Relaxed structures: SrPbSiGeO6

Biaxial strain was applied to SrPbSiGeO6 in the (001) plane. Positive strain is tensile. Indices refer to the conventional cell of the ordered crystal (Pmmm). On the tetragonal axes of the simpler crystal in which Si and Ge aren't told apart, (001) is of the type {100}. The atoms and the rest of the lattice relaxed, so that the only stress is the imposed one.

SrPbSiGeO6 (Pmmm), -1.5% biaxial strain in the (001) plane, relaxed in PBEsol (Quantum ESPRESSO):
{"group": "Pmmm", "cell": {"a": 3.71, "b": 5.21, "c": 5.34}, "sites": [["Ge", "1c", 0, 0, 0.5], ["O", "1d", 0.5, 0, 0.5], ["O", "1f", 0.5, 0.5, 0], ["O", "4u", 0, 0.2534, 0.2384], ["Pb", "1h", 0.5, 0.5, 0.5], ["Si", "1e", 0, 0.5, 0], ["Sr", "1b", 0.5, 0, 0]]}

SrPbSiGeO6 (Pmmm), +1.5% biaxial strain in the (001) plane, relaxed in PBEsol (Quantum ESPRESSO):
{"group": "Pmmm", "cell": {"a": 3.823, "b": 5.265, "c": 5.368}, "sites": [["Ge", "1e", 0, 0.5, 0], ["O", "1d", 0.5, 0, 0.5], ["O", "1f", 0.5, 0.5, 0], ["O", "4u", 0, 0.2391, 0.2548], ["Pb", "1h", 0.5, 0.5, 0.5], ["Si", "1c", 0, 0, 0.5], ["Sr", "1b", 0.5, 0, 0]]}

SrPbSiGeO6 (Pmmm), +3% biaxial strain in the (001) plane, relaxed in PBEsol (Quantum ESPRESSO):
{"group": "Pmmm", "cell": {"a": 3.879, "b": 5.232, "c": 5.448}, "sites": [["Ge", "1e", 0, 0.5, 0], ["O", "1d", 0.5, 0, 0.5], ["O", "1f", 0.5, 0.5, 0], ["O", "4u", 0, 0.2395, 0.2555], ["Pb", "1h", 0.5, 0.5, 0.5], ["Si", "1c", 0, 0, 0.5], ["Sr", "1b", 0.5, 0, 0]]}

SrPbSiGeO6 (Pmmm), +3% biaxial strain in the (001) plane, other dimensions held, relaxed in PBEsol (Quantum ESPRESSO):
{"group": "Pmmm", "cell": {"a": 3.879, "b": 5.3, "c": 5.448}, "sites": [["Ge", "1e", 0, 0.5, 0], ["O", "1d", 0.5, 0, 0.5], ["O", "1f", 0.5, 0.5, 0], ["O", "4u", 0, 0.2391, 0.2553], ["Pb", "1h", 0.5, 0.5, 0.5], ["Si", "1c", 0, 0, 0.5], ["Sr", "1b", 0.5, 0, 0]]}
